Orthorhombic BaSrPd2Ga2Sn4 from first principles

This crystal was derived from BaPtGaSn2 (I4mm; itself a constructed crystal) by replacing 50% of the Ba by Sr in an ordered pattern, then replacing Pt by Pd.

We optimised the atoms and lattice with plane-wave r2SCAN in our DFT code, keeping the symmetry. For comparison we relaxed it with PBEsol (our DFT code) and the machine-learned potential PET-OMat-S.

Computing times, on virtual CPUs of a shared AMD EPYC server
Method | k-points | One run
r2SCAN (our DFT code) | 6×6×5 | 2.4 min on 1 CPU
PBEsol (our DFT code) | 6×6×5 | 82 s on 1 CPU
rMS-RPBEl (VASP) | 6×6×5 | not given
r2SCAN+rVV10 (our DFT code) | 6×6×5 | 86 s on 6 CPUs
PET-OMat-S | n/a | 1 s on 1 CPU
One run is the wall time to compute the 10-atom cell from scratch, at fixed geometry with those k-points, plus any analysis of its bands, orbitals and charges, which differs between methods.

The density of states is a broadened average over interpolated bands, and can be 20% or more from the value at the Fermi level itself.

The crystal is orthorhombic (Amm2). Its primitive cell in extended XYZ format, in Å:
10
Lattice="-2.3632 -2.3632 -5.5505 2.3632 2.3632 -5.5505 4.7226 -4.7226 0" pbc="T T T"
Ga 0 0 -4.594
Ga 2.361 -2.361 -10.133
Sn 2.383 -4.728 -2.818
Sn 2.339 0.005 -2.818
Sn 4.728 -2.383 -2.818
Sn -0.005 -2.339 -2.818
Sr 0 0 -0.005
Ba 2.361 -2.361 -5.565
Pd 2.361 -2.361 -1.517
Pd 0 0 -7.072

Property | r2SCAN | PBEsol | PET-OMat-S
Formation energy (eV/atom) | −0.644 | −0.662 | −0.616
Volume per atom (Å³) | 24.78 | 24.12 | 25.51
Bulk modulus (GPa) | n/a | 65 | 55
Density of states at E_F (states/eV per atom) | 0.35 | 0.36 | n/a
Shear modulus (GPa) | n/a | 28 | 24
Debye temperature from elasticity (K) | n/a | 226 | 214
Highest phonon at Γ (cm⁻¹) | 198 | 211 | 191

It has no band gap in r2SCAN.

At 0 K, r2SCAN finds no imaginary vibration at the zone centre.